Relaxed surfaces of Ta6S (P-1)

Miller indices refer to the conventional cell with roughly a = 5.2 Å, b = 7.5 Å, c = 7.5 Å, alpha = 113.8°, beta = 98.4°, gamma = 109.2°. A slab's termination, or an adsorbate's site, needn't be the most stable one. Unless it was free, the lattice is the bulk crystal's, which may come from another functional.

A (2-21) slab (10 S and 60 Ta atoms), relaxed in r2SCAN+rVV10:
70
Lattice="7.644 0 0 -1.7763 13.7286 0 0 0 26.1835" pbc="T T F"
Ta 1.315 2.558 7.782
Ta 3.06 12.899 8.189
Ta -0.014 0.227 8.345
S 6.36 9.89 8.303
Ta 2.799 6.947 8.387
Ta 5.584 2.065 8.547
Ta 0.289 11.732 8.489
S -0.463 3.933 8.559
Ta 5.76 5.888 8.743
Ta 0.13 7.95 8.778
Ta 2.387 9.94 8.752
Ta 3.316 3.886 9.044
Ta 2.932 0.728 9.17
Ta 4.887 11.469 9.479
Ta 4.865 8.447 9.607
Ta 1.036 5.323 10.037
Ta 0.656 2.243 10.383
S 4.264 2.196 10.676
Ta 3.865 6.104 10.746
Ta -0.818 13.045 10.717
Ta 5.823 0.309 10.839
Ta 5.891 3.96 10.845
Ta 1.95 8.143 10.82
Ta 2.023 12.024 10.82
Ta -0.381 10.069 10.912
S 3.547 10.015 11.04
Ta 6.724 6.872 11.338
Ta 2.836 3.767 11.86
Ta 2.938 0.834 12.18
Ta 4.939 11.487 12.468
Ta 4.476 8.284 12.677
S 0.509 8.281 12.81
Ta -0.049 0.584 13.064
Ta 0.03 4.339 13.066
Ta 4.833 5.336 13.092
Ta 1.992 6.333 13.117
Ta 2.071 10.088 13.12
Ta 0.123 12.2 13.092
S 1.513 2.391 13.373
Ta 5.19 2.388 13.507
Ta 2.95 12.914 13.715
Ta -0.917 9.838 14.003
Ta -0.815 6.905 14.324
Ta 2.942 3.8 14.846
S 6.119 0.657 15.143
Ta 2.403 0.603 15.272
Ta 3.774 6.712 15.338
Ta 3.843 10.362 15.345
Ta 0.071 2.529 15.363
Ta 5.801 4.568 15.437
Ta 5.866 12.377 15.364
S 5.401 8.476 15.508
Ta 1.063 11.356 15.467
Ta 1.365 8.429 15.8
Ta 0.985 5.348 16.146
Ta 4.801 2.225 16.577
Ta 3.002 12.931 16.704
Ta -0.911 9.944 17.014
Ta 6.35 6.785 17.139
Ta 7.279 0.732 17.431
Ta 1.892 2.722 17.406
Ta 3.905 4.784 17.441
S 2.484 6.739 17.624
Ta 4.081 8.607 17.636
Ta -0.044 12.669 17.694
Ta 6.867 3.725 17.797
Ta 2.035 10.445 17.839
S 3.306 0.782 17.88
Ta 4.829 11.501 17.995
Ta 0.707 8.114 18.401

A (11-2) slab (16 S and 96 Ta atoms), relaxed in r2SCAN+rVV10:
112
Lattice="10.4693 0 0 2.3333 15.003 0 0 0 27.2535" pbc="T T F"
S 10.582 2.881 7.424
Ta 4.106 14.177 7.602
Ta 7.322 5.378 7.951
Ta 9.056 12.791 8.041
Ta 12.373 12.729 8.197
Ta 11.177 5.211 8.279
S 2.122 10.156 8.314
Ta 4.285 11.428 8.379
Ta 2.598 3.461 8.462
Ta 7.293 10.599 8.608
Ta 5.508 3.121 8.7
Ta 4.559 5.748 8.84
Ta 0.25 0.932 8.946
Ta 11.404 8.018 8.908
S 8.898 8.636 8.879
Ta 6.223 13.272 8.911
Ta 8.813 3.451 9.192
S 8.103 1.075 9.333
Ta 10.243 10.752 9.316
Ta 6.707 7.596 9.533
Ta 3 0.923 9.554
Ta 5.842 0.033 9.705
Ta 3.806 8.709 9.683
Ta 9.436 6.27 10.086
Ta 10.865 13.615 10.189
Ta 2.268 6.079 10.395
Ta 3.626 13.58 10.415
Ta 6.712 4.955 10.526
Ta 8.137 12.37 10.604
Ta 0.926 3.61 10.773
Ta 2.329 11.105 10.815
Ta 5.495 11.086 10.908
Ta 4.095 3.635 10.97
Ta 6.825 2.201 11.306
Ta 8.19 9.534 11.281
S 4.599 1.23 11.49
Ta 9.59 1.229 11.544
S 5.812 8.702 11.468
Ta 11.136 8.64 11.569
Ta 4.838 6.501 11.766
Ta 6.165 13.96 11.863
Ta 8.731 4.051 12.015
Ta 10.071 11.424 12.092
Ta 2.202 1.476 12.372
Ta 7.882 6.839 12.509
Ta 3.529 9.021 12.477
Ta 9.16 14.301 12.505
Ta 10.738 5.848 12.697
S 2.569 6.791 12.733
Ta 12.015 13.287 12.771
S 3.805 14.189 12.798
Ta 2.876 4.393 13.268
Ta 4.245 11.806 13.298
Ta 6.054 4.387 13.39
Ta 7.389 11.812 13.401
Ta 10.646 3.097 13.57
Ta 12.007 10.607 13.683
Ta 4.794 1.891 13.853
Ta 6.13 9.317 13.864
Ta 7.939 1.898 13.956
Ta 9.307 9.311 13.986
Ta 0.169 0.417 14.483
S 9.615 6.913 14.52
S 10.712 14.518 14.456
Ta 1.445 7.856 14.557
Ta 4.301 6.865 14.744
Ta 5.357 14.405 14.749
Ta 8.655 4.682 14.776
Ta 9.982 12.228 14.882
Ta 2.113 2.28 15.162
Ta 3.453 9.653 15.239
Ta 8.352 14.747 15.39
Ta 7.345 7.203 15.488
Ta 1.048 5.063 15.684
Ta 2.594 12.475 15.709
S 6.371 5.002 15.785
S 7.584 12.474 15.763
Ta 5.359 11.503 15.948
Ta 3.993 4.17 15.973
Ta 6.689 2.617 16.346
Ta 8.088 10.068 16.283
Ta 9.854 2.598 16.439
Ta 11.257 10.093 16.481
Ta 4.047 1.334 16.65
Ta 5.471 8.749 16.728
Ta 8.557 0.124 16.839
Ta 9.916 7.624 16.859
Ta 1.319 0.089 17.064
Ta 2.747 7.433 17.168
Ta 6.341 13.67 17.548
Ta 8.378 4.994 17.571
Ta 5.477 6.108 17.721
Ta 9.184 12.78 17.7
Ta 1.94 2.951 17.938
S 4.081 12.628 17.92
Ta 3.371 10.253 18.062
Ta 5.961 0.432 18.342
Ta 11.249 5.686 18.346
Ta 11.934 12.772 18.307
S 3.285 5.068 18.375
Ta 7.625 7.956 18.414
Ta 4.891 3.104 18.646
Ta 6.676 10.583 18.554
Ta 9.585 10.243 18.792
Ta 7.899 2.276 18.874
S 10.062 3.547 18.939
Ta 11.476 8.493 18.975
Ta 10.28 0.975 19.057
Ta 3.128 0.913 19.212
Ta 4.862 8.325 19.303
Ta 10.411 14.53 19.651
S 12.071 10.823 19.829

A (1-12) slab (16 S and 96 Ta atoms), relaxed in r2SCAN+rVV10:
112
Lattice="11.4862 0 0 -0.1136 15.2875 0 0 0 25.9502" pbc="T T F"
Ta 9.648 14.651 7.55
Ta 5.555 11.397 7.726
Ta 5.714 3.771 7.756
Ta 7.201 0.752 8.118
Ta 6.953 8.474 8.147
Ta 4.91 6.634 8.302
Ta 4.783 14.27 8.267
S 2.708 0.277 8.548
S 2.674 7.912 8.539
S 0.725 11.277 8.486
Ta 10.229 1.842 8.596
S 0.702 3.619 8.563
Ta 7.446 13.334 8.637
Ta 7.561 5.67 8.678
Ta 3.133 4.305 8.848
Ta 10.436 9.634 8.756
Ta 3.087 11.96 8.839
Ta 9.969 12.51 9.321
Ta 0.32 7.279 9.523
Ta 0.241 14.917 9.474
Ta 4.606 1.885 9.551
Ta 4.559 9.502 9.568
Ta 7.652 2.836 9.73
Ta 9.96 4.579 9.686
Ta 7.662 10.512 9.689
Ta 8.931 7.642 10.008
Ta 8.865 15.266 10.145
Ta 5.488 12.381 10.25
Ta 1.727 1.914 10.27
Ta 5.531 4.737 10.274
Ta 1.67 9.517 10.286
Ta 3.213 6.623 10.666
Ta 3.125 14.249 10.656
Ta 6.149 7.553 10.848
Ta 6.062 15.207 10.811
Ta 0.957 4.778 10.917
Ta 0.877 12.358 10.899
Ta 10.361 2.342 11.443
S 10.419 6.233 11.362
Ta 10.336 9.993 11.423
S 10.36 13.749 11.405
Ta 3.455 3.786 11.628
Ta 3.41 11.426 11.62
Ta 8.008 12.745 11.607
Ta 8.006 5.118 11.676
S 7.932 1.488 11.804
S 7.9 9.119 11.754
Ta 5.883 10.41 12.201
Ta 5.909 2.75 12.259
Ta 0.707 0.009 12.37
Ta 0.683 7.668 12.375
Ta 3.678 0.949 12.489
Ta 3.655 8.574 12.573
Ta 5.109 13.432 12.842
Ta 5.154 5.778 12.88
Ta 1.43 2.824 12.968
Ta 1.399 10.463 12.982
Ta 9.161 7.51 13.071
Ta 9.092 15.143 13.108
Ta 10.66 4.713 13.377
Ta 10.636 12.339 13.461
Ta 2.145 5.619 13.575
Ta 2.121 13.279 13.58
Ta 8.431 2.877 13.749
Ta 8.405 10.538 13.692
S 6.382 11.8 14.146
S 6.414 4.168 14.196
Ta 6.307 0.543 14.343
Ta 10.904 1.861 14.33
Ta 6.309 8.17 14.275
Ta 10.86 9.502 14.323
Ta 3.979 3.294 14.527
Ta 3.953 10.945 14.507
S 3.841 14.826 14.545
S 3.895 7.055 14.589
Ta 1.871 8.51 15.033
Ta 1.951 0.93 15.051
Ta 8.166 5.735 15.102
Ta 8.139 13.368 15.139
Ta 11.102 6.664 15.284
Ta 11.076 14.326 15.294
Ta 8.827 0.907 15.7
Ta 1.159 3.771 15.664
Ta 8.784 8.55 15.676
Ta 1.101 11.374 15.68
Ta 5.336 13.309 15.805
Ta 5.383 5.645 15.943
Ta 6.662 10.452 16.22
Ta 6.653 2.776 16.261
Ta 4.355 8.708 16.264
Ta 9.755 3.786 16.382
Ta 2.508 6.008 16.428
Ta 9.708 11.403 16.399
Ta 2.474 13.658 16.476
Ta 4.345 0.777 16.63
Ta 11.228 1.328 17.112
Ta 11.181 8.982 17.102
Ta 3.878 3.654 17.194
Ta 6.754 7.617 17.272
Ta 6.755 15.241 17.313
S 0.154 5.375 17.411
S 2.126 9.668 17.388
Ta 4.085 11.446 17.354
S 0.12 13.011 17.403
S 2.103 2.011 17.464
Ta 9.405 6.654 17.648
Ta 9.418 14.306 17.683
Ta 7.362 4.814 17.804
Ta 7.114 12.536 17.833
Ta 8.76 1.891 18.224
Ta 8.6 9.517 18.194
Ta 4.552 13.924 18.4

A (111) slab (10 S and 60 Ta atoms), relaxed in r2SCAN+rVV10 with the first 19 atoms held:
70
Lattice="9.7759 0 0 -2.3445 10.2034 0 0 0 27.8778" pbc="T T F"
Ta 2.853 0.348 11.698
Ta 3.481 7.235 12.313
Ta 6.664 3.984 12.723
Ta 0.071 0.732 13.133
Ta 0.699 7.619 13.748
S 1.762 2.365 13.833
Ta 4.229 2.646 13.888
Ta 2.158 4.852 13.9
Ta 4.971 5.56 13.939
Ta 2.757 9.789 13.856
Ta 7.186 1.33 14.022
Ta 7.785 6.268 13.978
Ta 5.713 8.474 13.989
S -1.595 8.755 14.045
Ta -0.532 3.501 14.13
Ta 2.441 0.185 14.745
Ta 3.279 7.136 15.155
Ta 6.462 3.884 15.565
Ta 9.434 0.568 16.18
Ta 0.318 1.103 7.688
Ta 1.558 7.661 7.983
S 6.172 6.411 8.747
S 5.207 2.375 8.834
Ta -0.302 9.467 8.946
Ta 7.588 1.265 9.025
Ta 6.658 8.889 8.997
Ta 2.438 10.085 9.132
Ta 2.582 2.17 9.217
Ta -0.206 3.48 9.161
Ta -1.068 6.641 9.152
Ta 1.878 5.376 9.479
Ta 3.871 7.531 9.495
Ta 6.766 4.164 9.799
Ta 0.337 0.823 10.369
Ta 1.061 7.84 10.734
Ta 5.509 1.741 11.347
Ta 6.157 6.621 11.344
Ta 4.068 4.466 11.403
S 2.853 9.429 11.362
Ta 5.322 9.72 11.445
Ta 8.335 2.436 11.515
Ta -0.772 5.338 11.544
Ta 1.397 3.154 11.576
Ta -1.594 8.426 11.569
S 1.621 5.725 11.819
S 8.286 5.397 16.127
Ta 1.687 2.731 16.321
Ta 0.923 5.785 16.305
Ta -1.235 7.97 16.294
Ta 4.631 1.424 16.431
Ta 1.61 8.7 16.368
S 7.121 1.69 16.492
Ta 3.782 4.505 16.509
Ta 5.914 6.623 16.494
Ta 4.445 9.367 16.539
Ta 8.825 3.313 17.332
Ta 2.169 0.123 17.494
Ta 3.155 6.974 18.063
Ta 5.99 3.304 18.256
Ta 8.133 5.829 18.468
Ta 7.346 9.004 18.636
Ta 7.555 0.882 18.697
Ta 1.33 4.572 18.673
Ta 0.36 7.676 18.701
Ta 2.354 9.939 18.826
Ta 3.235 2.301 18.855
Ta 0.468 1.705 18.976
S 3.862 4.733 19.095
S 4.719 8.669 19.066
Ta -0.185 10.078 20.181

A (01-2) slab (6 S and 36 Ta atoms), relaxed in r2SCAN+rVV10:
42
Lattice="5.2259 0 0 0.7767 12.4754 0 0 0 27.4148" pbc="T T F"
Ta 2.245 6.456 7.69
Ta 4.744 5.052 7.999
Ta 4.718 7.815 8.129
Ta 2.294 4.002 9.204
S 0.988 1.928 9.373
Ta 2.252 8.808 9.475
Ta 0.91 6.349 10.14
Ta 3.508 6.31 10.213
S 1.006 10.91 10.179
Ta 4.828 3.701 10.541
Ta 4.766 8.819 10.766
Ta 4.964 0.683 11.131
Ta 2.379 1.957 11.549
Ta 3.162 11.408 11.48
Ta 2.236 4.681 12.189
Ta 2.259 7.947 12.201
Ta 4.934 6.118 12.605
Ta 0.676 10.528 12.756
Ta 5.037 2.909 13.149
S 4.576 8.467 13.189
Ta 1.106 0.331 13.707
Ta 3.719 0.331 13.707
S 3.639 4.67 14.225
Ta 3.178 10.228 14.266
Ta 2.313 2.608 14.659
Ta 3.281 7.019 14.81
Ta 0.73 5.189 15.214
Ta 0.753 8.456 15.226
Ta 5.053 1.729 15.934
Ta 5.836 11.18 15.866
Ta 3.251 12.454 16.284
Ta 3.449 4.318 16.649
Ta 3.387 9.435 16.873
S 1.983 2.227 17.236
Ta 4.707 6.826 17.201
Ta 2.079 6.788 17.274
Ta 0.737 4.329 17.94
S 2.001 11.208 18.042
Ta 0.695 9.135 18.211
Ta 3.497 5.322 19.286
Ta 3.471 8.084 19.415
Ta 0.744 6.68 19.725

A (101) slab (8 S and 48 Ta atoms), relaxed in r2SCAN+rVV10 with the first 21 atoms held:
56
Lattice="7.5305 0 0 -1.3507 9.6821 0 0 0 28.0476" pbc="T T F"
S 3.133 5.634 11.66
Ta 5.375 6.632 11.812
Ta 2.547 8.043 11.805
Ta 2.482 3.227 12.311
Ta 0.771 5.704 12.535
Ta -0.268 8.4 12.802
Ta 0.044 1.413 13.07
Ta 5.864 3.891 13.293
Ta 2.971 0.486 13.793
Ta 4.448 8.757 13.8
S 5.212 1.484 13.944
Ta 3.582 5.65 14.103
Ta 6.413 6.573 14.466
Ta 1.714 7.495 14.828
S 1.434 1.979 14.987
Ta 3.676 2.977 15.138
Ta 0.848 4.389 15.131
Ta -0.568 9.254 15.638
Ta 6.603 2.05 15.862
Ta 5.564 4.745 16.129
Ta 4.525 7.441 16.396
Ta 0.695 3.111 7.775
Ta 3.829 4.427 7.88
S 4.631 9.235 8.157
Ta 6.519 4.961 8.387
Ta 0.764 0.469 8.579
Ta 5.592 2.02 8.658
Ta 4.459 6.868 9.129
Ta 2.409 9.298 9.245
Ta 2.81 2.393 9.353
Ta 1.788 5.113 9.684
Ta 0.059 7.545 10.034
Ta 0.007 2.696 10.532
Ta 4.672 4.111 10.504
S -0.616 5.088 10.737
Ta 5.277 9.325 10.724
Ta 1.938 0.561 11.119
Ta 4.719 1.427 11.496
Ta 4.142 0.21 16.661
Ta 2.742 5.062 17.085
Ta -0.167 6.571 17.149
S 2.096 7.507 17.27
Ta 1.894 1.993 17.418
Ta 4.693 2.823 17.764
Ta -0.015 3.888 18.194
Ta 6.675 0.798 18.442
Ta 0.606 9.043 18.534
S 5.868 7.921 18.71
Ta 4.992 5.492 18.833
Ta 3.502 8.22 19.086
Ta 1.557 6.175 19.412
Ta 3.779 1.034 19.662
Ta 2.901 3.712 19.695
Ta 1.069 1.705 20.109
Ta 5.819 3.048 20.25
S 0.616 4.154 20.712

A (1-22) slab (16 S and 96 Ta atoms), relaxed in r2SCAN+rVV10 with the first 46 atoms held:
112
Lattice="10.7132 0 0 -0.636 16.4161 0 0 0 26.0326" pbc="T T F"
Ta 1.842 2.569 11.114
Ta 1.524 10.777 11.114
Ta 9.577 3.6 11.227
Ta 9.259 11.808 11.227
Ta 7.074 4.995 11.348
Ta 6.756 13.203 11.348
Ta 9.714 6.335 11.637
Ta 5.1 7.549 11.614
Ta 9.396 14.543 11.637
Ta 4.782 15.757 11.614
Ta 3.614 5.121 11.66
Ta 3.296 13.329 11.66
Ta 1.641 7.676 11.926
Ta 1.323 15.884 11.926
Ta 10.169 0.863 12.048
Ta 9.851 9.071 12.048
Ta 7.19 1.893 12.16
Ta 6.872 10.101 12.16
S 5.395 3.682 12.625
S 5.077 11.89 12.625
Ta 4.054 1.679 12.967
Ta 7.762 7.391 13.016
Ta 3.736 9.887 12.967
Ta 7.444 15.599 13.016
Ta 1.075 4.895 13.066
Ta 0.757 13.103 13.066
S 10.447 2.892 13.408
S 10.129 11.1 13.408
Ta 8.651 4.681 13.872
Ta 8.333 12.889 13.872
Ta 5.673 5.711 13.985
Ta 5.355 13.92 13.985
Ta 3.17 7.107 14.107
Ta 2.852 15.315 14.107
Ta 6.128 0.239 14.395
Ta 1.514 1.453 14.373
Ta 10.423 7.233 14.418
Ta 5.81 8.447 14.395
Ta 1.196 9.661 14.373
Ta 10.105 15.441 14.418
Ta 8.768 1.579 14.684
Ta 8.45 9.787 14.684
Ta 6.265 2.974 14.806
Ta 5.947 11.182 14.806
Ta 3.286 4.005 14.919
Ta 2.968 12.213 14.919
Ta 0.781 5.701 7.709
Ta 4.938 11.09 7.744
Ta 0.462 13.981 7.757
S 7.015 6.881 7.913
S 6.675 15.125 7.886
S 9.252 1.139 8.283
S 8.993 9.344 8.332
Ta 2.481 9.698 8.527
Ta 2.571 1.378 8.68
Ta 2.915 4.134 8.731
Ta 2.628 12.353 8.75
Ta 0.081 2.996 8.809
Ta -0.193 11.189 8.829
Ta 5.352 8.606 8.858
Ta 5.612 0.329 8.954
Ta 8.928 5.392 9.002
Ta 8.55 13.58 8.984
Ta 5.253 13.604 9.134
Ta 5.463 5.594 9.305
Ta 2.944 6.888 9.271
Ta 2.665 15.093 9.323
Ta 0.083 7.941 9.389
Ta 7.361 10.915 9.356
Ta -0.33 16.194 9.427
Ta 7.726 2.674 9.492
Ta 7.727 7.872 10.191
Ta 7.36 16.047 10.172
Ta 4.917 2.91 10.267
Ta 0.998 5.247 10.306
Ta 0.667 13.465 10.308
Ta 4.592 11.027 10.385
S 3.73 0.795 10.64
S 3.324 8.961 10.641
S 1.398 5.779 15.392
S 1.168 14.029 15.392
Ta -0.1 11.963 15.648
Ta 4.131 1.327 15.727
Ta 3.826 9.525 15.725
Ta 0.212 3.664 15.765
Ta 7.479 15.118 15.841
Ta 7.845 6.944 15.861
Ta 8.115 3.9 16.54
Ta 4.823 6.797 16.606
Ta 4.409 15.049 16.644
Ta 10.379 0.98 16.727
Ta 1.827 7.897 16.71
Ta 7.844 12.075 16.677
Ta 1.548 16.103 16.762
Ta 9.953 9.386 16.898
Ta 6.914 1.182 17.03
Ta 6.656 9.41 17.049
Ta 10.229 6.245 17.078
Ta 5.048 3.578 17.224
Ta 4.686 11.802 17.204
Ta 9.854 14.384 17.174
Ta 2.214 2.44 17.302
Ta 1.864 10.637 17.283
Ta 2.558 5.197 17.352
Ta 2.012 13.292 17.505
S 6.59 5.435 17.75
S 6.213 13.646 17.701
S 8.531 7.865 18.147
S 8.191 16.109 18.119
Ta 4.348 0.873 18.324
Ta 4.03 9.009 18.276
Ta -0.445 11.901 18.289

A (1-12) slab (8 S and 48 Ta atoms), relaxed in r2SCAN+rVV10 with the first 21 atoms held:
56
Lattice="7.644 0 0 0.0853 11.4859 0 0 0 25.822" pbc="T T F"
Ta 2.857 0.97 10.981
S 1.644 10.417 11.433
Ta 5.271 10.39 11.493
Ta 3.883 3.468 11.594
Ta 2.581 8.031 11.694
S 6.208 8.004 11.755
Ta 4.909 5.966 12.207
Ta 0.022 0.659 12.342
Ta 6.71 3.75 12.479
Ta 1.918 5.196 12.847
Ta 4.833 1.463 12.975
Ta 0.189 9.217 13.103
Ta 3.041 10.663 13.471
Ta 2 2.268 13.608
Ta 4.842 8.447 13.743
S 3.543 6.408 14.195
Ta 7.17 6.381 14.256
Ta 5.868 10.945 14.356
S 0.463 3.995 14.517
Ta 4.48 4.022 14.457
Ta 6.808 1.957 14.97
Ta 0.73 9.782 7.588
Ta 3.946 5.682 7.738
Ta 6.926 7.251 8.117
Ta 1.046 4.914 8.265
S 7.379 2.72 8.541
S 4.052 0.735 8.594
Ta 5.839 10.249 8.615
Ta 2.005 7.56 8.666
Ta 3.35 3.136 8.83
Ta 2.884 10.062 9.366
Ta 0.391 0.379 9.462
Ta 5.796 4.628 9.536
Ta 4.825 7.734 9.713
Ta 2.943 5.559 10.236
Ta 0.086 9.025 10.158
Ta 5.748 1.732 10.284
Ta 1.046 3.255 10.655
Ta 0.12 6.2 10.795
Ta 1.996 8.195 15.108
Ta 1.072 11.159 15.299
Ta 3.902 1.223 15.675
Ta 6.829 8.836 15.688
Ta 2.025 5.406 15.893
Ta 4.948 6.694 16.248
Ta 1.63 2.578 16.409
Ta 3.97 9.777 16.402
Ta 6.789 4.429 16.454
Ta 4.037 3.911 17.146
Ta 6.43 11.233 17.093
Ta 0.129 6.852 17.329
S 2.293 0.209 17.416
S 5.732 2.138 17.408
Ta 1.099 9.461 17.652
Ta 2.905 7.35 17.798
Ta 5.843 8.724 18.211

A (1-31) slab (10 S and 60 Ta atoms), relaxed in r2SCAN+rVV10 with the first 27 atoms held:
70
Lattice="9.7759 0 0 1.4194 10.0199 0 0 0 26.8695" pbc="T T F"
Ta 4.425 3.784 11.164
Ta 8.552 6.153 11.504
Ta 5.313 0.976 11.596
Ta 3.95 9.511 11.623
Ta 7.239 3.577 11.842
S 1.244 6.032 11.764
Ta 1.29 8.505 11.991
Ta 2.733 2.225 12.402
Ta 5.596 5.966 12.814
Ta 8.003 0.874 12.962
S 5.641 8.439 13.04
Ta 9.929 3.475 13.209
Ta 2.935 4.96 13.181
Ta 8.109 8.318 13.3
Ta 1.04 0.666 13.64
Ta 5.167 3.035 13.981
Ta 10.341 6.393 14.1
Ta 3.347 7.878 14.072
S 7.635 2.914 14.241
Ta 3.854 0.459 14.318
Ta 7.68 5.387 14.467
Ta 10.543 9.128 14.878
Ta 2.211 2.848 15.29
Ta 6.038 7.776 15.439
S 2.256 5.321 15.516
Ta 6.544 0.357 15.685
Ta 9.326 1.842 15.657
Ta 9.6 8.6 7.566
S 4.176 9.999 7.674
S 1.054 4.493 8.006
Ta 1.095 2.02 8.148
Ta 8.318 1.068 8.278
Ta 6.95 9.769 8.48
Ta 7.83 7.006 8.646
Ta 4.757 7.692 8.575
Ta 3.535 4.456 8.668
Ta 5.895 2.661 9.115
Ta 2.138 9.217 9.125
Ta 10.596 6.667 9.338
Ta 8.709 3.855 9.389
Ta 3.279 1.493 9.63
Ta 6.117 5.389 9.819
Ta 9.021 9.115 10.372
S 7.603 1.59 10.527
Ta 1.583 3.977 10.539
Ta 6.354 8.13 10.696
Ta 3.513 6.647 10.756
Ta 0.307 1.355 10.855
Ta 4.715 5.204 15.835
Ta 8.801 7.547 16.122
Ta 3.175 9.992 16.405
Ta 9.761 4.723 16.543
Ta 6.906 3.253 16.572
Ta 1.907 7.358 16.758
S 5.652 9.762 16.761
Ta 4.208 2.225 16.984
Ta 7.103 5.981 17.531
Ta 10.064 9.765 17.628
Ta 2.588 4.667 17.87
Ta 4.584 7.573 17.887
Ta 1.326 2.104 18.107
Ta 7.373 8.746 18.17
Ta 9.732 6.884 18.627
Ta 6.572 1.499 18.688
Ta 8.506 3.681 18.7
Ta 5.459 4.161 18.656
Ta 3.503 0.439 18.969
Ta 2.505 9.321 19.14
S 2.487 6.8 19.289
S 9.087 1.345 19.577

A (1-20) slab (8 S and 48 Ta atoms), relaxed in r2SCAN+rVV10 with the first 21 atoms held:
56
Lattice="7.5297 0 0 -2.9442 9.6822 0 0 0 28.1755" pbc="T T F"
Ta 1.184 1.869 11.748
Ta 4.45 8.348 12.033
S 6.483 0.955 12.349
Ta 3.434 3.748 12.44
S 0.384 6.541 12.532
Ta -0.526 8.83 12.848
Ta 5.684 5.627 13.133
Ta 2.73 6.393 13.235
Ta 5.747 2.787 13.773
Ta 3.05 1.77 14.104
Ta 0.992 3.92 14.136
Ta 2.164 9.302 14.072
Ta 0.353 0.752 14.435
Ta 0.426 6.828 14.973
Ta 5.002 7.595 15.075
Ta 3.682 4.392 15.36
S 2.771 6.681 15.676
Ta -0.278 9.474 15.767
S -0.383 2.585 15.858
Ta -1.294 4.874 16.175
Ta 4.916 1.671 16.46
Ta 7.31 0.62 7.535
S 2.159 1.545 7.773
S -0.225 5.541 7.757
Ta 4.933 2.034 8.224
Ta 5.008 4.846 8.411
Ta 1.639 9.076 8.562
Ta 2.003 5.86 8.747
Ta 0.176 3.242 8.843
Ta 4.233 7.821 8.976
Ta 2.94 3.175 9.65
Ta 1.905 0.006 9.774
Ta 6.568 0.679 9.977
Ta -0.844 6.555 10.146
Ta 3.909 5.787 10.746
Ta 5.778 3.554 10.806
Ta 1.796 7.9 10.914
Ta 1.135 4.732 11.158
Ta 4.065 1.095 11.415
Ta 1.98 2.42 16.766
Ta 2.064 8.487 17.081
Ta 1.375 5.327 17.272
Ta -2.691 9.656 17.447
Ta -0.736 7.448 17.451
Ta 4.115 6.433 17.84
Ta -0.421 2.997 18.254
Ta 4.26 3.606 18.338
Ta 3.101 0.396 18.535
Ta -0.991 5.441 19.274
Ta 5.611 0.954 19.409
Ta 1.123 7.339 19.449
S 3.398 8.285 19.368
Ta 1.79 4.19 19.568
Ta -1.748 8.322 19.792
Ta 1.009 1.451 19.864
S 3.501 2.209 20.33

A (11-1) slab (12 S and 72 Ta atoms), relaxed in r2SCAN+rVV10:
84
Lattice="8.5114 0 0 -3.5613 16.0378 0 0 0 25.5611" pbc="T T F"
Ta 4.889 15.63 7.487
S 5.677 2.947 7.817
S 3.815 10.924 7.802
Ta 6.998 5.005 8.148
Ta 5.208 12.957 8.07
Ta 2.355 4.232 8.514
Ta 0.47 12.203 8.526
Ta -1.144 14.837 8.555
Ta 4.666 6.627 8.732
Ta 0.965 6.786 8.697
Ta 2.736 14.556 8.688
Ta 3.932 1.664 8.9
Ta 2.058 9.648 8.894
Ta -0.691 9.373 9.045
Ta 1.162 1.427 9.083
Ta 6.943 1.304 9.382
Ta 5.055 9.545 9.524
Ta 5.03 4.248 10.033
Ta -0.031 3.958 10.112
S 3.154 7.907 10.102
Ta -1.863 11.971 10.139
Ta 3.197 12.266 10.056
S 1.356 15.933 10.136
Ta -1.53 6.897 10.202
Ta 5.187 14.862 10.258
Ta 2.416 5.636 10.825
Ta 0.562 13.661 10.769
Ta 2.505 2.844 11.002
Ta 0.663 10.847 10.991
Ta 2.693 0.132 11.264
Ta 0.948 8.156 11.285
S 0.146 5.901 11.801
Ta 4.823 7.037 11.848
S -1.646 13.912 11.844
Ta 3.013 15.047 11.847
Ta 0.058 1.412 11.934
Ta 5.158 1.801 11.874
Ta 3.336 9.822 11.856
Ta -1.737 9.435 11.96
Ta 6.622 4.58 12.407
Ta 4.79 12.584 12.415
Ta 3.828 4.318 12.786
Ta 1.98 12.335 12.775
Ta 1.018 4.069 13.146
Ta -0.815 12.073 13.154
Ta -0.966 7.218 13.601
Ta -2.762 15.241 13.627
Ta 2.794 1.606 13.715
S 7.454 2.741 13.717
Ta 2.472 6.831 13.705
Ta 0.985 9.616 13.713
Ta 0.649 14.852 13.687
S 5.661 10.752 13.76
Ta 6.676 0.484 14.297
Ta 4.86 8.497 14.276
Ta 5.145 5.806 14.571
Ta 3.303 13.81 14.559
Ta 3.392 11.017 14.736
Ta 5.246 2.992 14.792
Ta 0.62 1.791 15.303
S 4.451 0.72 15.426
Ta -0.84 4.682 15.422
Ta -1.174 9.756 15.359
Ta -2.673 12.695 15.449
Ta 2.611 4.387 15.506
S 2.653 8.746 15.459
Ta 0.777 12.406 15.528
Ta 0.753 7.108 16.038
Ta -1.135 15.349 16.179
Ta 6.499 7.28 16.516
Ta 4.646 15.226 16.478
Ta 3.75 7.005 16.667
Ta 1.876 14.989 16.661
Ta 1.142 10.026 16.83
Ta 3.072 2.097 16.873
Ta 4.843 9.867 16.864
Ta 6.952 1.816 17.006
Ta 5.337 4.45 17.035
Ta 3.453 12.421 17.047
Ta -1.19 11.648 17.413
Ta 0.599 3.696 17.491
S 0.131 13.706 17.744
S 1.993 5.729 17.759
Ta 0.919 1.023 18.074
